Relaxed structures: ZnSe/Zn0.5Mg0.5Se on ZnS0.4375Te0.5625(001)

Each layer is strained to the substrate's lattice, and an alloy is one quasirandom cell.

Bulk ZnSe, strained in its (001) plane (ZnSe), relaxed in r2SCAN+rVV10:
{"group": "I-4m2", "cell": {"a": 4.083, "c": 5.487}, "sites": [["Se", "2d", 0, 0.5, 0.75], ["Zn", "2a", 0, 0, 0]]}

A superlattice of the two layers (12 Mg, 48 Se and 36 Zn atoms), relaxed in r2SCAN:
96
Lattice="8.1657 0 0 0 8.1657 0 0 0 33.9024" pbc="T T T"
Zn 4.071 0.009 0.645
Zn 0.012 4.07 0.646
Zn 4.07 4.072 0.631
Zn 0.012 0.009 0.658
Se 2.045 0.011 2.039
Se 6.121 0.001 2.015
Se 2.046 4.069 2.028
Se 6.119 4.079 2.004
Zn 2.044 2.042 3.417
Zn 6.122 2.042 3.393
Zn 2.043 6.121 3.394
Zn 6.122 6.121 3.388
Se 4.089 2.041 4.781
Se 8.16 2.042 4.778
Se 4.085 6.123 4.771
Se 8.163 6.122 4.768
Zn 4.085 4.085 6.152
Zn 8.163 4.085 6.151
Zn 4.085 8.162 6.152
Zn 8.164 8.162 6.151
Se 2.042 -0.001 7.527
Se 2.042 4.083 7.524
Se 6.124 4.084 7.528
Se 6.123 8.165 7.53
Zn 2.044 2.043 8.903
Zn 6.122 2.043 8.904
Zn 2.044 6.122 8.903
Zn 6.122 6.122 8.904
Se 0 2.045 10.274
Se 4.083 2.049 10.285
Se 0 6.123 10.272
Se 4.084 6.118 10.283
Zn 4.085 -0.001 11.648
Zn 8.164 0 11.641
Zn 4.085 4.085 11.675
Zn 8.164 4.086 11.65
Se 6.128 -0.001 13.019
Se 2.029 4.091 13.038
Se 6.138 4.086 13.047
Se 2.038 8.163 13.011
Zn 2.029 2.032 14.388
Zn 6.141 2.028 14.406
Zn 2.026 6.141 14.411
Zn 6.139 6.14 14.415
Se 4.075 2.047 15.747
Se 0.012 1.993 15.797
Se 4.081 6.123 15.77
Se 0.002 6.178 15.821
Zn 0.013 0.016 17.254
Mg 4.071 0.014 17.262
Mg 0.008 4.073 17.282
Mg 4.071 4.073 17.278
Se 6.188 0.048 18.689
Se 1.974 8.163 18.737
Se 6.124 4.039 18.773
Se 2.038 4.089 18.816
Zn 2.015 2.017 20.155
Zn 6.151 2.015 20.152
Zn 2.013 6.151 20.174
Mg 6.149 6.152 20.187
Se 4.081 1.979 21.5
Se 0.002 2.04 21.576
Se 4.016 6.183 21.581
Se 0.066 6.124 21.655
Zn 0.026 0.026 22.993
Zn 4.056 0.027 22.975
Zn 0.026 4.056 23.001
Mg 4.054 4.055 22.989
Se 6.121 0 24.329
Se 2.043 0.06 24.403
Se 6.18 4.084 24.4
Se 1.98 4.024 24.478
Zn 2.016 2.014 25.885
Mg 6.152 2.017 25.875
Mg 2.015 6.15 25.904
Mg 6.151 6.149 25.886
Se 4.027 2.04 27.293
Se 0.062 1.976 27.376
Se 4.086 6.122 27.37
Se 8.164 6.186 27.454
Mg 4.059 0.025 28.843
Mg 4.056 4.055 28.85
Zn 0.028 0.027 28.878
Mg 0.025 4.056 28.868
Se 6.173 0.064 30.28
Se 6.119 4.015 30.33
Se 1.995 0.003 30.359
Se 2.044 4.082 30.41
Mg 6.136 6.134 31.737
Zn 2.031 2.028 31.771
Zn 6.138 2.024 31.757
Zn 2.028 6.138 31.769
Se 4.087 2.03 33.139
Se 8.164 2.035 33.161
Se 0.047 6.127 33.204
Se 4.034 6.132 33.18
